Relaxed crystal structures

Y2Ni12Sb7 (P-6), relaxed in r2SCAN:
{"group": "P-6", "cell": {"a": 9.738, "c": 4.1}, "sites": [["Y", "1a", 0, 0, 0], ["Y", "1d", "1/3", "2/3", 0.5], ["Ni", "3j", 0.1136, 0.3802, 0], ["Ni", "3j", 0.374, 0.1966, 0], ["Ni", "3k", 0.0406, 0.7538, 0.5], ["Ni", "3k", 0.5839, 0.14, 0.5], ["Sb", "1e", "2/3", "1/3", 0], ["Sb", "3j", 0.0623, 0.6051, 0], ["Sb", "3k", 0.2688, 0.034, 0.5]]}

Y2Ni12P7 (P-6), relaxed in r2SCAN:
{"group": "P-6", "cell": {"a": 8.977, "c": 3.671}, "sites": [["Y", "1a", 0, 0, 0], ["Y", "1d", "1/3", "2/3", 0.5], ["Ni", "3j", 0.0994, 0.3945, 0], ["Ni", "3j", 0.3929, 0.2109, 0], ["Ni", "3k", 0.0475, 0.7636, 0.5], ["Ni", "3k", 0.5467, 0.1201, 0.5], ["P", "1e", "2/3", "1/3", 0], ["P", "3j", 0.0738, 0.6295, 0], ["P", "3k", 0.2633, 0.0385, 0.5]]}

La2Ni12P7 (P-6), relaxed in r2SCAN:
{"group": "P-6", "cell": {"a": 9.08, "c": 3.773}, "sites": [["La", "1a", 0, 0, 0], ["La", "1d", "1/3", "2/3", 0.5], ["Ni", "3j", 0.0964, 0.3937, 0], ["Ni", "3j", 0.3968, 0.2096, 0], ["Ni", "3k", 0.0427, 0.7578, 0.5], ["Ni", "3k", 0.5543, 0.1289, 0.5], ["P", "1e", "2/3", "1/3", 0], ["P", "3j", 0.0677, 0.6335, 0], ["P", "3k", 0.273, 0.0361, 0.5]]}

Nd2Ni12P7 (P-6), relaxed in PBEsol:
{"group": "P-6", "cell": {"a": 8.985, "c": 3.702}, "sites": [["Nd", "1a", 0, 0, 0], ["Nd", "1d", "1/3", "2/3", 0.5], ["Ni", "3j", 0.0994, 0.3925, 0], ["Ni", "3j", 0.3942, 0.2089, 0], ["Ni", "3k", 0.0453, 0.7601, 0.5], ["Ni", "3k", 0.5503, 0.1228, 0.5], ["P", "1e", "2/3", "1/3", 0], ["P", "3j", 0.0685, 0.6279, 0], ["P", "3k", 0.2674, 0.0367, 0.5]]}
